Relaxed crystal structures

K2NaTlBi2 (Ibam), relaxed in r2SCAN+rVV10:
{"group": "Ibam", "cell": {"a": 7.146, "b": 16.51, "c": 7.346}, "sites": [["K", "8j", 0.2481, 0.1684, 0], ["Na", "4a", 0, 0, 0.25], ["Tl", "4b", 0.5, 0, 0.25], ["Bi", "8j", 0.2328, 0.3894, 0]]}

CsRbK2Pt2 (P-3m1), relaxed in r2SCAN+rVV10:
{"group": "P-3m1", "cell": {"a": 5.45, "c": 7.299}, "sites": [["Cs", "1a", 0, 0, 0], ["Rb", "1b", 0, 0, 0.5], ["Pt", "2d", "1/3", "2/3", 0.2563], ["K", "2d", "1/3", "2/3", 0.7386]]}

Cs2K2AuBi (P-6m2), relaxed in r2SCAN+rVV10:
{"group": "P-6m2", "cell": {"a": 6.107, "c": 7.596}, "sites": [["Cs", "2g", 0, 0, 0.2508], ["Bi", "1c", "1/3", "2/3", 0], ["K", "1e", "2/3", "1/3", 0], ["Au", "1f", "2/3", "1/3", 0.5], ["K", "1d", "1/3", "2/3", 0.5]]}

Rb2K2AuBi (P-6m2), relaxed in r2SCAN+rVV10:
{"group": "P-6m2", "cell": {"a": 6.011, "c": 7.419}, "sites": [["Rb", "2g", 0, 0, 0.2467], ["Bi", "1c", "1/3", "2/3", 0], ["K", "1e", "2/3", "1/3", 0], ["Au", "1f", "2/3", "1/3", 0.5], ["K", "1d", "1/3", "2/3", 0.5]]}

Cs2K2AuSb (P-6m2), relaxed in r2SCAN+rVV10:
{"group": "P-6m2", "cell": {"a": 6.041, "c": 7.53}, "sites": [["Cs", "2g", 0, 0, 0.2492], ["Sb", "1c", "1/3", "2/3", 0], ["K", "1e", "2/3", "1/3", 0], ["Au", "1f", "2/3", "1/3", 0.5], ["K", "1d", "1/3", "2/3", 0.5]]}

K2LiTlBi2 (Ibam), relaxed in r2SCAN:
{"group": "Ibam", "cell": {"a": 6.933, "b": 16.674, "c": 7.177}, "sites": [["K", "8j", 0.2567, 0.1682, 0], ["Li", "4a", 0, 0, 0.25], ["Tl", "4b", 0.5, 0, 0.25], ["Bi", "8j", 0.2567, 0.3939, 0]]}

K2AgInBi2 (Ibam), relaxed in r2SCAN:
{"group": "Ibam", "cell": {"a": 6.889, "b": 16.62, "c": 7.046}, "sites": [["K", "8j", 0.2384, 0.1654, 0], ["Ag", "4a", 0, 0, 0.25], ["In", "4b", 0.5, 0, 0.25], ["Bi", "8j", 0.2438, 0.3937, 0]]}

Cs2K2AuBi (Pmn21), relaxed in r2SCAN+rVV10:
{"group": "Pmn2_1", "cell": {"a": 6.099, "b": 7.624, "c": 10.579}, "sites": [["Cs", "2a", 0, 0.7498, 0.71], ["Cs", "2a", 0, 0.251, 0.7312], ["K", "2a", 0, 0.9725, 0.0536], ["K", "2a", 0, 0.4906, 0.3871], ["Bi", "2a", 0, 0.0026, 0.3866], ["Au", "2a", 0, 0.5018, 0.0542]]}

Rb2K2AuSb (P-6m2), relaxed in r2SCAN+rVV10:
{"group": "P-6m2", "cell": {"a": 5.945, "c": 7.349}, "sites": [["Rb", "2g", 0, 0, 0.2445], ["K", "1c", "1/3", "2/3", 0], ["K", "1f", "2/3", "1/3", 0.5], ["Au", "1d", "1/3", "2/3", 0.5], ["Sb", "1e", "2/3", "1/3", 0]]}

Cs2K2PdPt (P-6m2), relaxed in r2SCAN:
{"group": "P-6m2", "cell": {"a": 5.588, "c": 7.846}, "sites": [["Cs", "2g", 0, 0, 0.2438], ["Pt", "1c", "1/3", "2/3", 0], ["K", "1e", "2/3", "1/3", 0], ["Pd", "1f", "2/3", "1/3", 0.5], ["K", "1d", "1/3", "2/3", 0.5]]}

RbK2GaBi2 (Ibam), relaxed in r2SCAN+rVV10:
{"group": "Ibam", "cell": {"a": 9.237, "b": 14.27, "c": 7.453}, "sites": [["K", "8j", 0.3268, 0.1748, 0], ["Rb", "4a", 0, 0, 0.25], ["Ga", "4b", 0.5, 0, 0.25], ["Bi", "8j", 0.1805, 0.4068, 0]]}

K2NaInBi2 (Pmc21), relaxed in r2SCAN+rVV10:
{"group": "Pmc2_1", "cell": {"a": 5.063, "b": 9.247, "c": 8.65}, "sites": [["K", "2a", 0, 0.5725, 0.19], ["Na", "2b", 0.5, 0.3181, 0.03], ["K", "2b", 0.5, 0.9335, 0.1751], ["In", "2a", 0, 0.1673, 0.3228], ["Bi", "2a", 0, 0.1287, 0.9706], ["Bi", "2b", 0.5, 0.3449, 0.3949]]}

K2NaInBi2 (P-4m2), relaxed in r2SCAN+rVV10:
{"group": "P-4m2", "cell": {"a": 4.966, "c": 8.391}, "sites": [["In", "1a", 0, 0, 0], ["Na", "1b", 0.5, 0.5, 0], ["Bi", "2g", 0, 0.5, 0.2196], ["K", "2g", 0, 0.5, 0.6575]]}
